Relaxed structures from a DFT study of O2 adsorbed on hydroxylated wurtzite ZnO(10-10), with 3.0 terminal OH, 3.0 bridging OH and 3.0 H2O per nm²

They can include metastable forms and reference structures, such as a clean host or a free molecule. Learned potentials proposed many of the starting structures, and made any amorphous part.

A slab (H32O82Zn64, net moment 2 μB), relaxed in r2SCAN+rVV10 with the first 88 atoms held:
178
Lattice="12.9027 0 0 0 10.3924 0 0 0 31" pbc="T T F"
H 1.854 4.167 5.003
H 8.318 4.17 5.008
H 1.847 9.373 5
H 8.319 9.37 5.009
H 6.069 4.037 5.57
H 12.515 4.037 5.569
H 6.075 9.238 5.571
H 12.517 9.236 5.568
O 1.286 4.003 5.761
O 5.088 4.026 5.765
O 7.744 4.007 5.762
O 11.533 4.026 5.764
O 1.282 9.206 5.76
O 5.092 9.226 5.764
O 7.747 9.205 5.763
O 11.533 9.224 5.76
H 4.942 3.122 6.176
H 11.389 3.121 6.174
H 4.946 8.321 6.171
H 11.388 8.32 6.169
H 1.544 2.453 6.562
H 7.999 2.456 6.565
H 1.546 7.647 6.561
H 8.002 7.651 6.565
O 4.84 1.925 7.349
O 11.291 1.925 7.347
Zn 1.596 5.087 7.326
Zn 8.048 5.091 7.327
O 4.841 7.121 7.347
O 11.292 7.121 7.347
Zn 1.595 10.286 7.326
Zn 8.048 10.287 7.33
Zn 4.858 0.016 7.388
Zn 11.307 0.016 7.384
O 1.598 1.899 7.387
O 8.049 1.902 7.389
Zn 4.857 5.213 7.388
Zn 11.308 5.212 7.388
O 1.599 7.095 7.386
O 8.051 7.097 7.39
Zn 3.285 2.573 8.286
Zn 6.37 2.577 8.334
Zn 9.738 2.574 8.288
Zn 12.822 2.575 8.333
O 3.223 4.545 8.29
O 9.675 4.546 8.292
Zn 3.287 7.769 8.285
Zn 6.372 7.772 8.333
Zn 9.739 7.77 8.288
Zn 12.823 7.772 8.332
O 3.223 9.742 8.289
O 9.676 9.742 8.292
O 0.008 4.541 8.365
O 6.46 4.542 8.366
O 0.007 9.737 8.365
O 6.46 9.737 8.367
O 3.217 1.942 10.145
O 9.669 1.943 10.146
O 3.217 7.139 10.144
O 9.669 7.139 10.147
O 0 1.941 10.18
O 6.451 1.942 10.181
Zn 0.002 5.164 10.217
Zn 3.221 5.161 10.169
Zn 6.453 5.164 10.218
Zn 9.673 5.161 10.171
O 0 7.138 10.18
O 6.451 7.138 10.181
Zn 0.001 10.359 10.217
Zn 3.221 10.357 10.169
Zn 6.452 10.36 10.218
Zn 9.673 10.357 10.171
Zn 1.617 2.58 11.08
Zn 4.825 2.575 11.082
Zn 8.068 2.58 11.08
Zn 11.278 2.576 11.082
O 1.624 4.546 11.136
O 4.824 4.545 11.131
O 8.075 4.546 11.136
O 11.277 4.545 11.132
Zn 1.617 7.777 11.079
Zn 4.826 7.771 11.081
Zn 8.068 7.777 11.08
Zn 11.279 7.772 11.082
O 1.623 9.742 11.136
O 4.824 9.74 11.131
O 8.075 9.743 11.136
O 11.276 9.74 11.132
O 1.598 1.962 12.952
O 4.842 1.959 12.956
O 8.049 1.963 12.952
O 11.294 1.96 12.956
Zn 1.608 5.19 12.989
Zn 4.84 5.183 12.984
Zn 8.059 5.191 12.989
Zn 11.293 5.184 12.985
O 1.598 7.159 12.952
O 4.842 7.156 12.956
O 8.049 7.159 12.952
O 11.295 7.156 12.957
Zn 1.607 10.386 12.989
Zn 4.841 10.379 12.983
Zn 8.058 10.387 12.989
Zn 11.293 10.38 12.984
Zn 3.217 2.583 13.876
Zn 6.448 2.58 13.916
Zn 9.668 2.584 13.874
Zn 12.901 2.58 13.916
O 0.003 4.558 13.929
O 3.221 4.556 13.903
O 6.453 4.558 13.927
O 9.673 4.556 13.902
Zn 3.217 7.779 13.876
Zn 6.448 7.776 13.915
Zn 9.669 7.779 13.875
Zn 12.901 7.776 13.917
O 0.002 9.754 13.928
O 3.221 9.752 13.902
O 6.453 9.754 13.927
O 9.672 9.752 13.901
O 3.21 1.96 15.724
O 9.661 1.96 15.722
Zn 3.3 5.19 15.749
Zn 9.751 5.192 15.747
O 3.211 7.155 15.723
O 9.662 7.156 15.723
Zn 3.3 10.387 15.748
Zn 9.749 10.388 15.745
O 6.446 1.964 15.793
O 12.898 1.963 15.793
Zn 6.383 5.188 15.786
Zn 12.836 5.188 15.788
O 6.447 7.161 15.792
O 12.899 7.161 15.795
Zn 6.383 10.384 15.786
Zn 12.835 10.382 15.789
Zn 4.814 2.632 16.7
Zn 11.266 2.634 16.696
O 1.619 4.513 16.692
O 4.833 4.54 16.733
O 8.071 4.515 16.692
O 11.283 4.543 16.733
Zn 4.814 7.829 16.699
Zn 11.267 7.829 16.699
O 1.621 9.71 16.687
O 4.832 9.738 16.733
O 8.07 9.711 16.691
O 11.28 9.738 16.731
Zn 1.62 2.507 16.761
Zn 8.072 2.508 16.759
Zn 1.622 7.704 16.764
Zn 8.072 7.705 16.759
H 1.67 5.069 17.516
H 8.121 5.071 17.515
H 1.669 10.261 17.513
H 8.121 10.266 17.514
H 4.73 0.541 17.909
H 11.178 0.543 17.897
H 4.735 5.739 17.911
H 11.18 5.737 17.908
O 1.926 1.421 18.323
O 4.584 1.444 18.321
O 8.382 1.425 18.324
O 11.038 1.444 18.317
O 1.935 6.614 18.322
O 4.587 6.642 18.321
O 8.381 6.623 18.324
O 11.034 6.64 18.32
H 3.603 1.456 18.517
H 10.057 1.458 18.514
H 3.604 6.652 18.513
H 10.052 6.653 18.514
H 1.35 1.579 19.076
H 7.809 1.586 19.078
H 1.368 6.79 19.078
H 7.807 6.785 19.078
O 0.063 9.076 19.372
O 11.908 9.204 19.936

A slab (H32O82Zn64, net moment 2 μB), relaxed in r2SCAN+rVV10 with the first 88 atoms held:
178
Lattice="12.9027 0 0 0 10.3924 0 0 0 31" pbc="T T F"
H 1.854 4.167 5.003
H 8.318 4.17 5.008
H 1.847 9.373 5
H 8.319 9.37 5.009
H 6.069 4.037 5.57
H 12.515 4.037 5.569
H 6.075 9.238 5.571
H 12.517 9.236 5.568
O 1.286 4.003 5.761
O 5.088 4.026 5.765
O 7.744 4.007 5.762
O 11.533 4.026 5.764
O 1.282 9.206 5.76
O 5.092 9.226 5.764
O 7.747 9.205 5.763
O 11.533 9.224 5.76
H 4.942 3.122 6.176
H 11.389 3.121 6.174
H 4.946 8.321 6.171
H 11.388 8.32 6.169
H 1.544 2.453 6.562
H 7.999 2.456 6.565
H 1.546 7.647 6.561
H 8.002 7.651 6.565
O 4.84 1.925 7.349
O 11.291 1.925 7.347
Zn 1.596 5.087 7.326
Zn 8.048 5.091 7.327
O 4.841 7.121 7.347
O 11.292 7.121 7.347
Zn 1.595 10.286 7.326
Zn 8.048 10.287 7.33
Zn 4.858 0.016 7.388
Zn 11.307 0.016 7.384
O 1.598 1.899 7.387
O 8.049 1.902 7.389
Zn 4.857 5.213 7.388
Zn 11.308 5.212 7.388
O 1.599 7.095 7.386
O 8.051 7.097 7.39
Zn 3.285 2.573 8.286
Zn 6.37 2.577 8.334
Zn 9.738 2.574 8.288
Zn 12.822 2.575 8.333
O 3.223 4.545 8.29
O 9.675 4.546 8.292
Zn 3.287 7.769 8.285
Zn 6.372 7.772 8.333
Zn 9.739 7.77 8.288
Zn 12.823 7.772 8.332
O 3.223 9.742 8.289
O 9.676 9.742 8.292
O 0.008 4.541 8.365
O 6.46 4.542 8.366
O 0.007 9.737 8.365
O 6.46 9.737 8.367
O 3.217 1.942 10.145
O 9.669 1.943 10.146
O 3.217 7.139 10.144
O 9.669 7.139 10.147
O 0 1.941 10.18
O 6.451 1.942 10.181
Zn 0.002 5.164 10.217
Zn 3.221 5.161 10.169
Zn 6.453 5.164 10.218
Zn 9.673 5.161 10.171
O 0 7.138 10.18
O 6.451 7.138 10.181
Zn 0.001 10.359 10.217
Zn 3.221 10.357 10.169
Zn 6.452 10.36 10.218
Zn 9.673 10.357 10.171
Zn 1.617 2.58 11.08
Zn 4.825 2.575 11.082
Zn 8.068 2.58 11.08
Zn 11.278 2.576 11.082
O 1.624 4.546 11.136
O 4.824 4.545 11.131
O 8.075 4.546 11.136
O 11.277 4.545 11.132
Zn 1.617 7.777 11.079
Zn 4.826 7.771 11.081
Zn 8.068 7.777 11.08
Zn 11.279 7.772 11.082
O 1.623 9.742 11.136
O 4.824 9.74 11.131
O 8.075 9.743 11.136
O 11.276 9.74 11.132
O 1.598 1.963 12.952
O 4.843 1.959 12.957
O 8.048 1.963 12.953
O 11.293 1.96 12.956
Zn 1.608 5.191 12.988
Zn 4.841 5.183 12.984
Zn 8.058 5.19 12.989
Zn 11.292 5.184 12.984
O 1.598 7.159 12.951
O 4.843 7.156 12.956
O 8.048 7.159 12.952
O 11.294 7.156 12.956
Zn 1.608 10.387 12.988
Zn 4.841 10.379 12.984
Zn 8.059 10.387 12.989
Zn 11.292 10.38 12.984
Zn 3.218 2.583 13.877
Zn 6.449 2.579 13.92
Zn 9.668 2.583 13.876
Zn 12.9 2.581 13.914
O 0.002 4.558 13.927
O 3.221 4.555 13.901
O 6.453 4.557 13.929
O 9.673 4.556 13.901
Zn 3.217 7.78 13.874
Zn 6.449 7.776 13.916
Zn 9.668 7.78 13.875
Zn 12.9 7.776 13.914
O 0.002 9.754 13.926
O 3.221 9.752 13.901
O 6.453 9.755 13.929
O 9.672 9.753 13.903
O 3.211 1.961 15.725
O 9.66 1.96 15.724
Zn 3.297 5.19 15.746
Zn 9.753 5.191 15.746
O 3.209 7.155 15.722
O 9.662 7.155 15.722
Zn 3.299 10.388 15.746
Zn 9.751 10.388 15.749
O 6.446 1.967 15.8
O 12.897 1.964 15.79
Zn 6.383 5.185 15.789
Zn 12.834 5.188 15.786
O 6.446 7.158 15.793
O 12.898 7.16 15.791
Zn 6.384 10.386 15.788
Zn 12.834 10.384 15.785
Zn 4.814 2.632 16.709
Zn 11.266 2.632 16.698
O 1.618 4.514 16.691
O 4.828 4.542 16.733
O 8.073 4.515 16.69
O 11.284 4.541 16.733
Zn 4.814 7.828 16.697
Zn 11.266 7.829 16.698
O 1.619 9.711 16.69
O 4.831 9.736 16.73
O 8.07 9.71 16.691
O 11.284 9.738 16.731
Zn 1.619 2.508 16.758
Zn 8.073 2.509 16.767
Zn 1.62 7.705 16.758
Zn 8.073 7.704 16.758
H 1.668 5.07 17.514
H 8.127 5.074 17.511
H 1.667 10.267 17.513
H 8.124 10.265 17.515
H 4.72 0.532 17.905
H 11.19 0.542 17.909
H 4.721 5.737 17.9
H 11.185 5.739 17.91
O 1.919 1.422 18.323
O 4.573 1.434 18.32
O 8.392 1.413 18.322
O 11.043 1.445 18.321
O 1.925 6.621 18.323
O 4.578 6.64 18.317
O 8.385 6.62 18.32
O 11.04 6.643 18.32
H 3.591 1.446 18.513
H 10.06 1.454 18.514
H 3.596 6.654 18.512
H 10.058 6.654 18.514
H 1.342 1.582 19.074
H 7.823 1.579 19.078
H 1.352 6.783 19.076
H 7.812 6.776 19.075
O 6.401 3.705 19.364
O 6.512 4.7 20.037

A slab (H32O82Zn64, net moment 2 μB), relaxed in r2SCAN+rVV10 with the first 88 atoms held:
178
Lattice="12.9027 0 0 0 10.3924 0 0 0 31" pbc="T T F"
H 1.854 4.167 5.003
H 8.318 4.17 5.008
H 1.847 9.373 5
H 8.319 9.37 5.009
H 6.069 4.037 5.57
H 12.515 4.037 5.569
H 6.075 9.238 5.571
H 12.517 9.236 5.568
O 1.286 4.003 5.761
O 5.088 4.026 5.765
O 7.744 4.007 5.762
O 11.533 4.026 5.764
O 1.282 9.206 5.76
O 5.092 9.226 5.764
O 7.747 9.205 5.763
O 11.533 9.224 5.76
H 4.942 3.122 6.176
H 11.389 3.121 6.174
H 4.946 8.321 6.171
H 11.388 8.32 6.169
H 1.544 2.453 6.562
H 7.999 2.456 6.565
H 1.546 7.647 6.561
H 8.002 7.651 6.565
O 4.84 1.925 7.349
O 11.291 1.925 7.347
Zn 1.596 5.087 7.326
Zn 8.048 5.091 7.327
O 4.841 7.121 7.347
O 11.292 7.121 7.347
Zn 1.595 10.286 7.326
Zn 8.048 10.287 7.33
Zn 4.858 0.016 7.388
Zn 11.307 0.016 7.384
O 1.598 1.899 7.387
O 8.049 1.902 7.389
Zn 4.857 5.213 7.388
Zn 11.308 5.212 7.388
O 1.599 7.095 7.386
O 8.051 7.097 7.39
Zn 3.285 2.573 8.286
Zn 6.37 2.577 8.334
Zn 9.738 2.574 8.288
Zn 12.822 2.575 8.333
O 3.223 4.545 8.29
O 9.675 4.546 8.292
Zn 3.287 7.769 8.285
Zn 6.372 7.772 8.333
Zn 9.739 7.77 8.288
Zn 12.823 7.772 8.332
O 3.223 9.742 8.289
O 9.676 9.742 8.292
O 0.008 4.541 8.365
O 6.46 4.542 8.366
O 0.007 9.737 8.365
O 6.46 9.737 8.367
O 3.217 1.942 10.145
O 9.669 1.943 10.146
O 3.217 7.139 10.144
O 9.669 7.139 10.147
O 0 1.941 10.18
O 6.451 1.942 10.181
Zn 0.002 5.164 10.217
Zn 3.221 5.161 10.169
Zn 6.453 5.164 10.218
Zn 9.673 5.161 10.171
O 0 7.138 10.18
O 6.451 7.138 10.181
Zn 0.001 10.359 10.217
Zn 3.221 10.357 10.169
Zn 6.452 10.36 10.218
Zn 9.673 10.357 10.171
Zn 1.617 2.58 11.08
Zn 4.825 2.575 11.082
Zn 8.068 2.58 11.08
Zn 11.278 2.576 11.082
O 1.624 4.546 11.136
O 4.824 4.545 11.131
O 8.075 4.546 11.136
O 11.277 4.545 11.132
Zn 1.617 7.777 11.079
Zn 4.826 7.771 11.081
Zn 8.068 7.777 11.08
Zn 11.279 7.772 11.082
O 1.623 9.742 11.136
O 4.824 9.74 11.131
O 8.075 9.743 11.136
O 11.276 9.74 11.132
O 1.597 1.963 12.952
O 4.842 1.959 12.956
O 8.049 1.963 12.952
O 11.294 1.96 12.956
Zn 1.608 5.19 12.989
Zn 4.84 5.184 12.984
Zn 8.059 5.191 12.989
Zn 11.293 5.184 12.985
O 1.597 7.159 12.952
O 4.842 7.156 12.956
O 8.049 7.159 12.952
O 11.295 7.156 12.957
Zn 1.607 10.386 12.989
Zn 4.84 10.379 12.983
Zn 8.058 10.387 12.988
Zn 11.293 10.379 12.984
Zn 3.216 2.583 13.876
Zn 6.448 2.58 13.915
Zn 9.668 2.585 13.874
Zn 12.9 2.58 13.916
O 0.002 4.558 13.929
O 3.221 4.556 13.903
O 6.453 4.558 13.926
O 9.673 4.557 13.903
Zn 3.216 7.778 13.877
Zn 6.448 7.777 13.914
Zn 9.669 7.779 13.876
Zn 12.901 7.775 13.919
O 0.002 9.753 13.927
O 3.221 9.751 13.901
O 6.452 9.754 13.927
O 9.671 9.752 13.899
O 3.21 1.958 15.723
O 9.66 1.962 15.723
Zn 3.3 5.191 15.749
Zn 9.752 5.191 15.749
O 3.209 7.155 15.726
O 9.663 7.156 15.724
Zn 3.301 10.386 15.746
Zn 9.746 10.39 15.743
O 6.446 1.964 15.793
O 12.897 1.963 15.793
Zn 6.383 5.188 15.785
Zn 12.835 5.188 15.789
O 6.447 7.16 15.791
O 12.898 7.161 15.798
Zn 6.382 10.384 15.786
Zn 12.835 10.383 15.786
Zn 4.814 2.632 16.699
Zn 11.265 2.632 16.699
O 1.62 4.511 16.691
O 4.833 4.541 16.732
O 8.07 4.516 16.691
O 11.284 4.541 16.735
Zn 4.815 7.828 16.699
Zn 11.266 7.831 16.703
O 1.621 9.709 16.686
O 4.832 9.737 16.734
O 8.069 9.711 16.691
O 11.277 9.74 16.724
Zn 1.62 2.505 16.76
Zn 8.071 2.509 16.759
Zn 1.621 7.704 16.768
Zn 8.072 7.705 16.757
H 1.675 5.067 17.514
H 8.12 5.071 17.515
H 1.67 10.263 17.511
H 8.12 10.267 17.514
H 4.729 0.542 17.91
H 11.179 0.54 17.905
H 4.74 5.738 17.908
H 11.179 5.739 17.911
O 1.925 1.418 18.323
O 4.583 1.445 18.322
O 8.38 1.425 18.323
O 11.035 1.442 18.32
O 1.94 6.607 18.322
O 4.593 6.641 18.321
O 8.379 6.623 18.323
O 11.032 6.642 18.323
H 3.601 1.456 18.517
H 10.053 1.456 18.514
H 3.611 6.648 18.513
H 10.049 6.653 18.514
H 1.345 1.573 19.072
H 7.807 1.586 19.077
H 1.377 6.756 19.085
H 7.805 6.784 19.076
O 12.845 9.169 19.272
O 0.054 8.494 20.266

A slab (H32O82Zn64, net moment 2 μB), relaxed in r2SCAN+rVV10 with the first 88 atoms held:
178
Lattice="12.9027 0 0 0 10.3924 0 0 0 31" pbc="T T F"
H 1.85 4.17 5
H 8.32 4.17 5.01
H 1.85 9.37 5
H 8.32 9.37 5.01
H 6.07 4.04 5.57
H 12.52 4.04 5.57
H 6.08 9.24 5.57
H 12.52 9.24 5.57
O 1.29 4 5.76
O 5.09 4.03 5.76
O 7.74 4.01 5.76
O 11.53 4.03 5.76
O 1.28 9.21 5.76
O 5.09 9.23 5.76
O 7.75 9.2 5.76
O 11.53 9.22 5.76
H 4.94 3.12 6.18
H 11.39 3.12 6.17
H 4.95 8.32 6.17
H 11.39 8.32 6.17
H 1.54 2.45 6.56
H 8 2.46 6.56
H 1.55 7.65 6.56
H 8 7.65 6.56
O 4.84 1.92 7.35
O 11.29 1.92 7.35
Zn 1.6 5.09 7.33
Zn 8.05 5.09 7.33
O 4.84 7.12 7.35
O 11.29 7.12 7.35
Zn 1.6 10.29 7.33
Zn 8.05 10.29 7.33
Zn 4.86 0.02 7.39
Zn 11.31 0.02 7.38
O 1.6 1.9 7.39
O 8.05 1.9 7.39
Zn 4.86 5.21 7.39
Zn 11.31 5.21 7.39
O 1.6 7.1 7.39
O 8.05 7.1 7.39
Zn 3.28 2.57 8.29
Zn 6.37 2.58 8.33
Zn 9.74 2.57 8.29
Zn 12.82 2.58 8.33
O 3.22 4.54 8.29
O 9.68 4.55 8.29
Zn 3.29 7.77 8.28
Zn 6.37 7.77 8.33
Zn 9.74 7.77 8.29
Zn 12.82 7.77 8.33
O 3.22 9.74 8.29
O 9.68 9.74 8.29
O 0.01 4.54 8.36
O 6.46 4.54 8.37
O 0.01 9.74 8.36
O 6.46 9.74 8.37
O 3.22 1.94 10.14
O 9.67 1.94 10.15
O 3.22 7.14 10.14
O 9.67 7.14 10.15
O 0 1.94 10.18
O 6.45 1.94 10.18
Zn 0 5.16 10.22
Zn 3.22 5.16 10.17
Zn 6.45 5.16 10.22
Zn 9.67 5.16 10.17
O 0 7.14 10.18
O 6.45 7.14 10.18
Zn 0 10.36 10.22
Zn 3.22 10.36 10.17
Zn 6.45 10.36 10.22
Zn 9.67 10.36 10.17
Zn 1.62 2.58 11.08
Zn 4.82 2.58 11.08
Zn 8.07 2.58 11.08
Zn 11.28 2.58 11.08
O 4.82 4.54 11.13
O 11.28 4.54 11.13
O 1.62 4.55 11.14
O 8.07 4.55 11.14
Zn 1.62 7.78 11.08
Zn 4.83 7.77 11.08
Zn 8.07 7.78 11.08
Zn 11.28 7.77 11.08
O 1.62 9.74 11.14
O 4.82 9.74 11.13
O 8.07 9.74 11.14
O 11.28 9.74 11.13
O 1.598 1.962 12.951
O 4.841 1.96 12.954
O 8.05 1.963 12.952
O 11.294 1.96 12.954
Zn 1.606 5.193 12.992
Zn 4.839 5.184 12.983
Zn 8.059 5.193 12.992
Zn 11.292 5.183 12.983
O 1.598 7.16 12.953
O 4.842 7.155 12.956
O 8.048 7.161 12.953
O 11.294 7.155 12.956
Zn 1.607 10.386 12.992
Zn 4.839 10.38 12.982
Zn 8.059 10.387 12.991
Zn 11.293 10.38 12.982
Zn 3.217 2.583 13.875
Zn 6.448 2.58 13.912
Zn 9.669 2.583 13.875
Zn 12.9 2.579 13.915
O 0 4.557 13.927
O 3.221 4.555 13.901
O 6.452 4.558 13.926
O 9.673 4.556 13.902
Zn 3.217 7.78 13.876
Zn 6.447 7.778 13.916
Zn 9.669 7.78 13.875
Zn 12.9 7.777 13.916
O 0.001 9.755 13.93
O 3.221 9.753 13.906
O 6.451 9.755 13.927
O 9.674 9.753 13.903
O 3.21 1.957 15.722
O 9.661 1.96 15.723
Zn 3.297 5.192 15.746
Zn 9.751 5.191 15.748
O 3.209 7.158 15.725
O 9.661 7.156 15.723
Zn 9.752 10.387 15.749
O 6.446 1.965 15.789
O 12.897 1.963 15.792
Zn 6.383 5.19 15.784
Zn 12.833 5.188 15.786
O 6.444 7.163 15.793
O 12.897 7.161 15.793
Zn 3.3 10.385 15.752
Zn 6.383 10.384 15.786
Zn 12.835 10.383 15.79
Zn 4.814 2.636 16.692
Zn 11.266 2.633 16.699
O 1.617 4.513 16.686
O 4.831 4.543 16.728
O 8.069 4.515 16.69
O 11.283 4.542 16.733
Zn 4.813 7.83 16.703
Zn 11.265 7.829 16.7
O 1.619 9.709 16.697
O 4.835 9.739 16.737
O 8.07 9.712 16.691
O 11.283 9.737 16.735
Zn 1.62 2.509 16.757
Zn 8.071 2.509 16.757
Zn 1.62 7.703 16.764
Zn 8.071 7.705 16.759
H 1.666 5.07 17.51
H 8.119 5.071 17.514
H 1.672 10.263 17.521
H 8.12 10.268 17.514
H 11.181 0.543 17.912
H 4.734 0.553 17.906
H 4.729 5.73 17.9
H 11.181 5.739 17.911
O 1.933 1.432 18.323
O 8.377 1.425 18.322
O 11.034 1.447 18.322
O 4.586 1.456 18.317
O 1.918 6.598 18.316
O 4.579 6.631 18.317
O 8.377 6.621 18.323
O 11.034 6.642 18.322
H 3.602 1.466 18.509
H 10.052 1.459 18.515
H 3.596 6.638 18.506
H 10.052 6.654 18.515
H 1.363 1.593 19.08
H 7.803 1.586 19.075
H 1.355 6.766 19.076
H 7.805 6.783 19.077
O 3.303 9.16 19.554
O 4.371 9.212 20.112
